Relaxed structures from a DFT study of an adlayer of SiF on Si-terminated C49-TiSi2(021) (axes a < c < b)

They can include metastable forms and reference structures, such as a clean host or a free molecule. Learned potentials proposed many of the starting structures, and made any amorphous part.

A slab (F18Si78Ti30), relaxed in rev-vdW-DF2 with the first 50 atoms held:
126
Lattice="11.7086 0 0 -1.6479 11.592 0 0 0 25" pbc="T T F"
Si 1.822 2.099 6
Si 10.859 4.418 6
Si 8.188 6.736 6
Si 5.517 9.055 6
Si 2.845 11.373 6
Si 8.806 2.053 6.371
Si 6.135 4.371 6.371
Si 3.464 6.689 6.371
Si 0.793 9.008 6.371
Si 9.83 11.326 6.371
Ti 7.108 0.096 7.026
Ti 4.437 2.414 7.026
Ti 1.766 4.732 7.026
Ti -0.906 7.051 7.026
Ti 8.132 9.369 7.026
Ti 11.299 2.226 7.299
Ti 8.627 4.544 7.299
Ti 5.956 6.863 7.299
Ti 3.285 9.181 7.299
Ti 0.614 11.499 7.299
Si 9.6 0.269 7.954
Si 6.929 2.587 7.954
Si 4.258 4.906 7.954
Si 1.586 7.224 7.954
Si -1.085 9.543 7.954
Si 4.876 0.222 8.325
Si 2.205 2.541 8.325
Si -0.466 4.859 8.325
Si 8.571 7.177 8.325
Si 5.9 9.496 8.325
Si 0.732 0.844 9.162
Si 9.77 3.162 9.162
Si 7.098 5.481 9.162
Si 4.427 7.799 9.162
Si 1.756 10.117 9.162
Si 7.717 0.797 9.533
Si 5.045 3.115 9.533
Si 2.374 5.434 9.533
Si -0.297 7.752 9.533
Si 8.74 10.07 9.533
Ti 3.347 1.158 10.188
Ti 0.676 3.477 10.188
Ti 9.713 5.795 10.188
Ti 7.042 8.114 10.188
Ti 4.371 10.432 10.188
Ti 10.209 0.97 10.46
Ti 7.538 3.289 10.46
Ti 4.866 5.607 10.46
Ti 2.195 7.926 10.46
Ti -0.476 10.244 10.46
Si 5.862 1.341 11.142
Si 3.182 3.646 11.098
Si 0.505 5.987 11.076
Si 9.539 8.3 11.085
Si 6.872 10.615 11.124
Si 1.103 1.286 11.479
Si 10.142 3.594 11.495
Si 7.495 5.896 11.489
Si 4.798 8.23 11.474
Si 2.115 10.554 11.48
Si 3.307 6.537 12.297
Si 9.69 11.213 12.333
Si 8.687 1.913 12.4
Si 6.054 4.23 12.404
Si 0.728 8.974 12.514
Si 10.327 6.496 12.604
Si 3.969 1.811 12.682
Si 1.327 4.185 12.718
Si 7.628 8.79 12.664
Si 5.021 11.108 12.722
Ti 5.937 6.811 13.313
Ti 3.255 9.141 13.267
Ti 0.564 11.505 13.347
Ti 11.31 2.258 13.376
Ti 8.655 4.533 13.384
Ti 1.067 6.704 13.532
Ti 10.107 9.031 13.528
Ti 3.819 4.402 13.559
Ti 7.473 11.288 13.707
Ti 6.436 2.053 13.764
Si 4.806 0.002 14.201
Si 2.11 2.382 14.246
Si -0.494 4.771 14.17
Si 8.622 7.042 14.294
Si 5.688 9.302 14.342
Si 3.722 6.858 14.599
Si 11.466 0.065 14.672
Si 9.082 2.33 14.79
Si 6.368 4.629 14.876
Si -0.743 7.441 15.333
Si 4.349 2.747 15.36
Si 8.274 9.354 15.4
Si -0.437 10.082 15.503
Si 6.635 7.494 15.586
Si 1.884 7.79 15.719
Si 9.361 5.256 15.8
Si 1.545 11.358 15.841
Si 0.157 2.652 15.915
Si 6.407 0.785 16.092
Si 3.308 4.948 16.085
Si 8.789 0.253 16.189
Si 4.801 9.991 16.416
Si 2.547 2.683 16.928
F -0.07 1.455 17.04
Si 8.162 2.476 17.009
F 8.416 5.822 17.046
F -0.811 7.588 16.979
F 8.693 9.266 16.959
Si 2.565 9.618 17.003
Si -0.461 4.617 17.074
F 6.263 7.295 17.13
F -0.561 10.152 17.13
F 2.633 0.842 17.173
F 4.425 5.495 17.195
Si 1.479 5.944 17.175
Si 6.503 4.191 17.331
F 5.49 0.837 17.475
F 7.884 11.528 17.575
F 5.731 9.767 17.729
F 5.294 3.254 17.872
F 8.976 2.466 18.399
F 2.427 2.886 18.514
F 10.914 4.37 18.633
F 6.752 5.046 18.647
F 2.225 9.476 18.562
F 1.805 6.258 18.716

A slab (F18Si78Ti30), relaxed in rev-vdW-DF2 with the first 50 atoms held:
126
Lattice="11.7086 0 0 -1.6479 11.592 0 0 0 25" pbc="T T F"
Si 1.822 2.099 6
Si 10.859 4.418 6
Si 8.188 6.736 6
Si 5.517 9.055 6
Si 2.845 11.373 6
Si 8.806 2.053 6.371
Si 6.135 4.371 6.371
Si 3.464 6.689 6.371
Si 0.793 9.008 6.371
Si 9.83 11.326 6.371
Ti 7.108 0.096 7.026
Ti 4.437 2.414 7.026
Ti 1.766 4.732 7.026
Ti -0.906 7.051 7.026
Ti 8.132 9.369 7.026
Ti 11.299 2.226 7.299
Ti 8.627 4.544 7.299
Ti 5.956 6.863 7.299
Ti 3.285 9.181 7.299
Ti 0.614 11.499 7.299
Si 9.6 0.269 7.954
Si 6.929 2.587 7.954
Si 4.258 4.906 7.954
Si 1.586 7.224 7.954
Si -1.085 9.543 7.954
Si 4.876 0.222 8.325
Si 2.205 2.541 8.325
Si -0.466 4.859 8.325
Si 8.571 7.177 8.325
Si 5.9 9.496 8.325
Si 0.732 0.844 9.162
Si 9.77 3.162 9.162
Si 7.098 5.481 9.162
Si 4.427 7.799 9.162
Si 1.756 10.117 9.162
Si 7.717 0.797 9.533
Si 5.045 3.115 9.533
Si 2.374 5.434 9.533
Si -0.297 7.752 9.533
Si 8.74 10.07 9.533
Ti 3.347 1.158 10.188
Ti 0.676 3.477 10.188
Ti 9.713 5.795 10.188
Ti 7.042 8.114 10.188
Ti 4.371 10.432 10.188
Ti 10.209 0.97 10.46
Ti 7.538 3.289 10.46
Ti 4.866 5.607 10.46
Ti 2.195 7.926 10.46
Ti -0.476 10.244 10.46
Si 5.839 1.349 11.111
Si 3.185 3.655 11.113
Si 0.522 5.973 11.099
Si 9.533 8.306 11.132
Si 6.871 10.608 11.112
Si 1.089 1.274 11.502
Si 10.153 3.591 11.474
Si 7.475 5.897 11.458
Si 4.839 8.243 11.46
Si 2.083 10.566 11.465
Si 8.695 1.926 12.386
Si 6.037 4.221 12.4
Si 3.392 6.582 12.352
Si 0.652 8.866 12.371
Si 9.677 11.171 12.366
Si 4.974 11.127 12.634
Si 3.963 1.858 12.722
Si 1.332 4.17 12.728
Si 10.356 6.503 12.687
Si 7.61 8.816 12.709
Ti 3.247 9.162 13.183
Ti 8.624 4.528 13.272
Ti 5.991 6.82 13.3
Ti 11.262 2.25 13.39
Ti 0.567 11.504 13.392
Ti 3.819 4.425 13.628
Ti 1.182 6.671 13.603
Ti 6.481 2.003 13.668
Ti 10.12 8.984 13.668
Ti 7.367 11.296 13.663
Si 3.089 11.54 14.112
Si -0.486 4.765 14.199
Si 8.457 6.948 14.223
Si 2.075 2.395 14.298
Si 5.545 9.395 14.267
Si 11.318 0.065 14.704
Si 3.886 7.12 14.709
Si 8.948 2.431 14.789
Si 6.288 4.593 14.816
Si 1.192 8.881 14.789
Si 8.026 9.681 15.56
Si 9.216 5.059 15.655
Si 6.537 7.692 15.667
Si -0.551 10.236 15.659
Si 4.083 3.124 15.781
Si 3.028 0.262 15.896
Si 7.843 0.261 15.877
Si -0.097 2.567 15.931
Si 2.648 5.358 15.858
Si 10.055 7.546 15.931
Si 5.455 1.212 15.982
Si 0.474 6.475 16.238
Si 4.308 8.767 16.494
Si 2.235 9.833 16.817
Si 2.05 3.257 16.908
Si -0.644 4.601 17.018
F 5.643 10.711 16.995
F 11.343 1.383 17.052
Si 8.096 2.201 17.077
F 8.203 5.229 17.113
F 6.532 6.969 17.119
F 8.311 10.188 17.078
Si 6.69 4.153 17.245
F 3.427 5.902 17.218
F 2.381 0.965 17.269
F -0.64 10.101 17.264
F 5.006 3.656 17.409
F 9.391 7.797 17.389
F 1.058 7.362 17.502
F 5.362 0.812 17.574
F 4.643 8.473 18.044
F 9.05 2.257 18.369
F 1.891 9.759 18.376
F 1.878 3.343 18.5
F 10.774 4.517 18.595
F 6.625 4.676 18.756

A slab (F19Si79Ti30), relaxed in rev-vdW-DF2 with the first 50 atoms held:
128
Lattice="11.7086 0 0 -1.6479 11.592 0 0 0 25" pbc="T T F"
Si 1.822 2.099 6
Si 10.859 4.418 6
Si 8.188 6.736 6
Si 5.517 9.055 6
Si 2.845 11.373 6
Si 8.806 2.053 6.371
Si 6.135 4.371 6.371
Si 3.464 6.689 6.371
Si 0.793 9.008 6.371
Si 9.83 11.326 6.371
Ti 7.108 0.096 7.026
Ti 4.437 2.414 7.026
Ti 1.766 4.732 7.026
Ti -0.906 7.051 7.026
Ti 8.132 9.369 7.026
Ti 11.299 2.226 7.299
Ti 8.627 4.544 7.299
Ti 5.956 6.863 7.299
Ti 3.285 9.181 7.299
Ti 0.614 11.499 7.299
Si 9.6 0.269 7.954
Si 6.929 2.587 7.954
Si 4.258 4.906 7.954
Si 1.586 7.224 7.954
Si -1.085 9.543 7.954
Si 4.876 0.222 8.325
Si 2.205 2.541 8.325
Si -0.466 4.859 8.325
Si 8.571 7.177 8.325
Si 5.9 9.496 8.325
Si 0.732 0.844 9.162
Si 9.77 3.162 9.162
Si 7.098 5.481 9.162
Si 4.427 7.799 9.162
Si 1.756 10.117 9.162
Si 7.717 0.797 9.533
Si 5.045 3.115 9.533
Si 2.374 5.434 9.533
Si -0.297 7.752 9.533
Si 8.74 10.07 9.533
Ti 3.347 1.158 10.188
Ti 0.676 3.477 10.188
Ti 9.713 5.795 10.188
Ti 7.042 8.114 10.188
Ti 4.371 10.432 10.188
Ti 10.209 0.97 10.46
Ti 7.538 3.289 10.46
Ti 4.866 5.607 10.46
Ti 2.195 7.926 10.46
Ti -0.476 10.244 10.46
Si 5.852 1.346 11.138
Si 3.178 3.641 11.062
Si 0.503 5.968 11.06
Si 9.539 8.308 11.124
Si 6.86 10.622 11.146
Si 1.095 1.279 11.503
Si 10.133 3.572 11.493
Si 7.478 5.9 11.474
Si 4.819 8.26 11.461
Si 2.114 10.567 11.474
Si 3.385 6.614 12.328
Si 8.66 1.893 12.373
Si 6.043 4.237 12.381
Si 0.661 8.886 12.368
Si 9.709 11.163 12.371
Si 3.965 1.816 12.686
Si 1.305 4.155 12.658
Si 10.343 6.505 12.652
Si 7.646 8.816 12.699
Si 4.985 11.155 12.748
Ti 8.596 4.511 13.335
Ti 5.947 6.851 13.311
Ti 3.261 9.188 13.27
Ti 11.302 2.231 13.433
Ti 3.765 4.429 13.444
Ti 0.6 11.491 13.35
Ti 1.153 6.629 13.466
Ti 6.392 2.069 13.748
Ti 10.141 8.982 13.704
Ti 7.472 11.317 13.72
Si -0.542 4.736 14.126
Si 2.115 2.417 14.191
Si 4.718 0.043 14.284
Si 8.513 6.937 14.258
Si 5.649 9.39 14.352
Si 11.497 0.008 14.716
Si 8.969 2.364 14.742
Si 3.802 7.086 14.713
Si 1.177 8.849 14.71
Si 6.118 4.699 14.858
Si 4.404 2.895 15.309
Si 8.125 9.484 15.465
Si 2.614 5.376 15.578
Si 6.591 7.586 15.606
Si 9.188 5.031 15.753
Si -0.453 10.153 15.811
Si 0.396 6.11 15.929
Si 10.237 7.517 15.918
Si 0.324 2.535 16.005
Si 6.376 0.844 16.057
Si 8.782 0.453 16.215
Si 1.574 11.362 16.157
Si 4.777 10.049 16.453
Si 2.61 3.333 16.799
Si 8.03 2.621 17.02
F 8.136 5.622 16.97
F 8.481 9.684 17.029
F 0.346 1.332 17.118
Si 11.06 4.386 17.058
F 6.054 7.228 17.094
F 2.902 0.942 17.271
Si 6.439 4.409 17.335
F -0.593 9.926 17.415
F 9.701 0.395 17.533
F 5.563 1.177 17.457
F 9.736 7.605 17.451
Si 2.74 9.861 17.601
F 5.89 9.89 17.651
F 5.01 3.767 17.79
F 8.798 2.676 18.441
F 2.433 3.393 18.39
F 3.252 6.693 18.396
F 0.762 7.27 18.495
F 10.989 4.48 18.655
F 6.698 5.123 18.745
Si 2.223 7.859 18.754
F 2.943 10.746 18.947
F 2.346 8.157 20.301

A slab (F19Si79Ti30), relaxed in rev-vdW-DF2 with the first 50 atoms held:
128
Lattice="11.7086 0 0 -1.6479 11.592 0 0 0 25" pbc="T T F"
Si 1.822 2.099 6
Si 10.859 4.418 6
Si 8.188 6.736 6
Si 5.517 9.055 6
Si 2.845 11.373 6
Si 8.806 2.053 6.371
Si 6.135 4.371 6.371
Si 3.464 6.689 6.371
Si 0.793 9.008 6.371
Si 9.83 11.326 6.371
Ti 7.108 0.096 7.026
Ti 4.437 2.414 7.026
Ti 1.766 4.732 7.026
Ti -0.906 7.051 7.026
Ti 8.132 9.369 7.026
Ti 11.299 2.226 7.299
Ti 8.627 4.544 7.299
Ti 5.956 6.863 7.299
Ti 3.285 9.181 7.299
Ti 0.614 11.499 7.299
Si 9.6 0.269 7.954
Si 6.929 2.587 7.954
Si 4.258 4.906 7.954
Si 1.586 7.224 7.954
Si -1.085 9.543 7.954
Si 4.876 0.222 8.325
Si 2.205 2.541 8.325
Si -0.466 4.859 8.325
Si 8.571 7.177 8.325
Si 5.9 9.496 8.325
Si 0.732 0.844 9.162
Si 9.77 3.162 9.162
Si 7.098 5.481 9.162
Si 4.427 7.799 9.162
Si 1.756 10.117 9.162
Si 7.717 0.797 9.533
Si 5.045 3.115 9.533
Si 2.374 5.434 9.533
Si -0.297 7.752 9.533
Si 8.74 10.07 9.533
Ti 3.347 1.158 10.188
Ti 0.676 3.477 10.188
Ti 9.713 5.795 10.188
Ti 7.042 8.114 10.188
Ti 4.371 10.432 10.188
Ti 10.209 0.97 10.46
Ti 7.538 3.289 10.46
Ti 4.866 5.607 10.46
Ti 2.195 7.926 10.46
Ti -0.476 10.244 10.46
Si 5.854 1.352 11.135
Si 3.178 3.657 11.099
Si 0.514 5.978 11.099
Si 9.544 8.293 11.1
Si 6.868 10.618 11.11
Si 1.11 1.274 11.483
Si 10.127 3.595 11.482
Si 7.48 5.899 11.487
Si 4.79 8.234 11.466
Si 2.114 10.561 11.481
Si 0.674 8.865 12.336
Si 9.704 11.184 12.343
Si 8.679 1.909 12.381
Si 6.045 4.226 12.389
Si 3.31 6.596 12.352
Si 10.327 6.468 12.641
Si 3.972 1.819 12.702
Si 1.333 4.202 12.72
Si 7.639 8.788 12.663
Si 5.01 11.146 12.703
Ti 11.304 2.26 13.335
Ti 5.907 6.812 13.303
Ti 3.233 9.169 13.281
Ti 8.611 4.516 13.364
Ti 0.588 11.478 13.37
Ti 3.82 4.46 13.547
Ti 1.057 6.688 13.648
Ti 10.174 8.98 13.59
Ti 6.449 2.046 13.747
Ti 7.471 11.287 13.672
Si 4.796 0.031 14.25
Si -0.526 4.692 14.174
Si 8.524 7.005 14.234
Si 5.712 9.317 14.199
Si 2.108 2.41 14.255
Si 11.398 0.149 14.653
Si 3.7 7.063 14.748
Si 9.055 2.335 14.768
Si 1.085 8.962 14.783
Si 6.274 4.622 14.877
Si 4.393 2.798 15.324
Si 8.361 9.295 15.415
Si -0.893 7.241 15.478
Si 6.574 7.527 15.577
Si -0.579 10.339 15.687
Si 9.348 5.21 15.783
Si 0.153 2.592 15.879
Si 3.147 5.007 15.962
Si 1.577 11.527 15.964
Si 6.434 0.721 16.074
Si 8.878 0.263 16.179
Si 5.025 9.928 16.334
Si 1.085 5.973 16.474
Si 2.555 2.841 16.913
F 0.184 1.405 17.034
Si 8.136 2.446 17.005
F 8.379 5.72 17.031
F -0.969 7.764 17.032
Si 3.688 8.155 16.958
F 8.595 9.245 17.011
Si -0.55 4.456 17.078
F 6.381 7.245 17.149
Si 1.806 9.472 17.075
F 4.186 5.448 17.187
F 2.791 1.026 17.301
Si 6.472 4.152 17.325
F -0.8 10.371 17.282
F 9.792 0.093 17.486
F 5.536 0.777 17.463
F 6.099 10.003 17.585
F 5.251 3.225 17.866
F 1.425 6.802 17.854
F 8.921 2.464 18.414
F 2.331 3.113 18.477
F 4.022 7.715 18.464
F 6.677 5.031 18.631
F 1.294 9.525 18.589
F 10.979 4.314 18.666

A slab (F19Si79Ti30), relaxed in rev-vdW-DF2 with the first 50 atoms held:
128
Lattice="11.7086 0 0 -1.6479 11.592 0 0 0 25" pbc="T T F"
Si 1.822 2.099 6
Si 10.859 4.418 6
Si 8.188 6.736 6
Si 5.517 9.055 6
Si 2.845 11.373 6
Si 8.806 2.053 6.371
Si 6.135 4.371 6.371
Si 3.464 6.689 6.371
Si 0.793 9.008 6.371
Si 9.83 11.326 6.371
Ti 7.108 0.096 7.026
Ti 4.437 2.414 7.026
Ti 1.766 4.732 7.026
Ti -0.906 7.051 7.026
Ti 8.132 9.369 7.026
Ti 11.299 2.226 7.299
Ti 8.627 4.544 7.299
Ti 5.956 6.863 7.299
Ti 3.285 9.181 7.299
Ti 0.614 11.499 7.299
Si 9.6 0.269 7.954
Si 6.929 2.587 7.954
Si 4.258 4.906 7.954
Si 1.586 7.224 7.954
Si -1.085 9.543 7.954
Si 4.876 0.222 8.325
Si 2.205 2.541 8.325
Si -0.466 4.859 8.325
Si 8.571 7.177 8.325
Si 5.9 9.496 8.325
Si 0.732 0.844 9.162
Si 9.77 3.162 9.162
Si 7.098 5.481 9.162
Si 4.427 7.799 9.162
Si 1.756 10.117 9.162
Si 7.717 0.797 9.533
Si 5.045 3.115 9.533
Si 2.374 5.434 9.533
Si -0.297 7.752 9.533
Si 8.74 10.07 9.533
Ti 3.347 1.158 10.188
Ti 0.676 3.477 10.188
Ti 9.713 5.795 10.188
Ti 7.042 8.114 10.188
Ti 4.371 10.432 10.188
Ti 10.209 0.97 10.46
Ti 7.538 3.289 10.46
Ti 4.866 5.607 10.46
Ti 2.195 7.926 10.46
Ti -0.476 10.244 10.46
Si 5.852 1.346 11.139
Si 3.178 3.641 11.062
Si 0.503 5.968 11.06
Si 9.539 8.308 11.124
Si 6.86 10.622 11.146
Si 1.095 1.279 11.503
Si 10.133 3.572 11.493
Si 7.478 5.9 11.474
Si 4.819 8.26 11.461
Si 2.114 10.567 11.474
Si 3.385 6.614 12.328
Si 8.659 1.893 12.373
Si 6.043 4.237 12.381
Si 0.661 8.886 12.368
Si 9.709 11.163 12.371
Si 3.965 1.816 12.686
Si 1.305 4.156 12.659
Si 10.343 6.505 12.652
Si 7.646 8.816 12.7
Si 4.985 11.155 12.748
Ti 8.596 4.511 13.335
Ti 5.947 6.851 13.311
Ti 3.261 9.188 13.27
Ti 11.302 2.231 13.432
Ti 3.765 4.429 13.445
Ti 0.599 11.491 13.351
Ti 1.153 6.629 13.466
Ti 6.392 2.068 13.748
Ti 10.141 8.983 13.703
Ti 7.472 11.317 13.72
Si -0.543 4.736 14.126
Si 2.114 2.417 14.191
Si 4.719 0.043 14.283
Si 8.514 6.938 14.258
Si 5.649 9.389 14.353
Si 11.496 0.008 14.715
Si 8.968 2.362 14.742
Si 3.803 7.085 14.713
Si 1.176 8.849 14.711
Si 6.118 4.7 14.859
Si 4.405 2.894 15.307
Si 8.125 9.483 15.465
Si 2.614 5.375 15.579
Si 6.591 7.585 15.606
Si 9.188 5.031 15.755
Si -0.454 10.154 15.811
Si 0.395 6.108 15.93
Si 10.238 7.518 15.917
Si 0.324 2.534 16.004
Si 6.376 0.843 16.057
Si 8.782 0.454 16.217
Si 1.573 11.362 16.154
Si 4.777 10.048 16.453
Si 2.61 3.331 16.797
Si 8.031 2.621 17.02
F 8.139 5.625 16.969
F 8.48 9.684 17.03
F 0.347 1.33 17.116
Si 11.06 4.384 17.057
F 6.055 7.226 17.095
F 2.903 0.943 17.269
Si 6.437 4.408 17.336
F 9.739 7.607 17.449
F -0.593 9.931 17.414
F 9.701 0.396 17.534
F 5.563 1.178 17.457
Si 2.738 9.86 17.598
F 5.888 9.888 17.652
F 5.007 3.769 17.793
F 8.797 2.676 18.442
F 2.433 3.389 18.389
F 3.243 6.69 18.398
F 0.755 7.276 18.498
F 10.992 4.477 18.654
F 6.701 5.121 18.745
Si 2.218 7.86 18.755
F 2.94 10.746 18.945
F 2.344 8.162 20.301

A slab (F19Si79Ti30), relaxed in rev-vdW-DF2 with the first 50 atoms held:
128
Lattice="11.7086 0 0 -1.6479 11.592 0 0 0 25" pbc="T T F"
Si 1.822 2.099 6
Si 10.859 4.418 6
Si 8.188 6.736 6
Si 5.517 9.055 6
Si 2.845 11.373 6
Si 8.806 2.053 6.371
Si 6.135 4.371 6.371
Si 3.464 6.689 6.371
Si 0.793 9.008 6.371
Si 9.83 11.326 6.371
Ti 7.108 0.096 7.026
Ti 4.437 2.414 7.026
Ti 1.766 4.732 7.026
Ti -0.906 7.051 7.026
Ti 8.132 9.369 7.026
Ti 11.299 2.226 7.299
Ti 8.627 4.544 7.299
Ti 5.956 6.863 7.299
Ti 3.285 9.181 7.299
Ti 0.614 11.499 7.299
Si 9.6 0.269 7.954
Si 6.929 2.587 7.954
Si 4.258 4.906 7.954
Si 1.586 7.224 7.954
Si -1.085 9.543 7.954
Si 4.876 0.222 8.325
Si 2.205 2.541 8.325
Si -0.466 4.859 8.325
Si 8.571 7.177 8.325
Si 5.9 9.496 8.325
Si 0.732 0.844 9.162
Si 9.77 3.162 9.162
Si 7.098 5.481 9.162
Si 4.427 7.799 9.162
Si 1.756 10.117 9.162
Si 7.717 0.797 9.533
Si 5.045 3.115 9.533
Si 2.374 5.434 9.533
Si -0.297 7.752 9.533
Si 8.74 10.07 9.533
Ti 3.347 1.158 10.188
Ti 0.676 3.477 10.188
Ti 9.713 5.795 10.188
Ti 7.042 8.114 10.188
Ti 4.371 10.432 10.188
Ti 10.209 0.97 10.46
Ti 7.538 3.289 10.46
Ti 4.866 5.607 10.46
Ti 2.195 7.926 10.46
Ti -0.476 10.244 10.46
Si 5.851 1.34 11.114
Si 3.187 3.652 11.113
Si 0.503 5.985 11.08
Si 9.531 8.303 11.128
Si 6.882 10.605 11.164
Si 1.097 1.282 11.487
Si 10.152 3.567 11.464
Si 7.472 5.93 11.475
Si 4.814 8.224 11.462
Si 2.153 10.59 11.485
Si 3.332 6.539 12.296
Si 6.029 4.252 12.352
Si 0.68 8.946 12.375
Si 9.7 11.194 12.364
Si 8.739 1.915 12.477
Si 3.956 1.871 12.707
Si 1.31 4.178 12.658
Si 10.32 6.497 12.665
Si 7.622 8.788 12.737
Si 5.023 11.122 12.724
Ti 8.632 4.519 13.26
Ti 5.909 6.821 13.333
Ti 3.281 9.12 13.271
Ti 0.636 11.529 13.341
Ti 11.285 2.22 13.393
Ti 1.081 6.771 13.542
Ti 6.434 2.061 13.557
Ti 3.796 4.358 13.617
Ti 10.118 8.992 13.602
Ti 7.444 11.238 13.816
Si 4.792 0.071 14.17
Si -0.494 4.725 14.151
Si 1.969 2.444 14.318
Si 8.559 6.926 14.335
Si 5.655 9.35 14.381
Si 3.53 6.787 14.608
Si 11.478 0.005 14.711
Si 6.377 4.652 14.714
Si 1.285 9.161 14.807
Si 9.066 2.58 14.88
Si -0.509 7.677 15.512
Si 8.428 9.305 15.524
Si 4.918 2.914 15.621
Si 6.693 7.582 15.631
Si 3.302 0.801 15.847
Si 7.31 1.357 15.829
Si 8.946 5.06 15.828
Si 1.131 5.636 15.784
Si -0.18 2.695 15.939
Si 3.716 9.14 15.871
Si -0.125 10.73 15.883
Si 2.677 3.87 16.102
Si 7.058 11.246 16.587
Si -0.663 4.798 16.924
F 0.3 1.621 17.081
F -0.65 7.772 17.119
F 8.863 9.342 17.1
F 6.469 7.276 17.202
Si 2.812 10.843 17.244
F -0.442 10.439 17.423
Si 6.299 2.827 17.495
F 4.257 6.039 17.491
F 6.268 10.191 17.514
F 9.714 0.362 17.614
Si 3.699 7.537 17.658
Si 7.967 4.384 17.898
F 5.652 0.063 17.955
F 2.143 7.294 17.968
Si 2.6 3.233 18.398
F 10.862 5.2 18.471
F 2.027 10.195 18.474
F 9.017 3.388 18.611
F 2.927 1.701 18.686
F 5.765 2.369 18.938
F 7.67 5.555 18.933
F 1.162 3.532 18.998
F 4.353 8.162 18.955
F 3.623 4.105 19.24
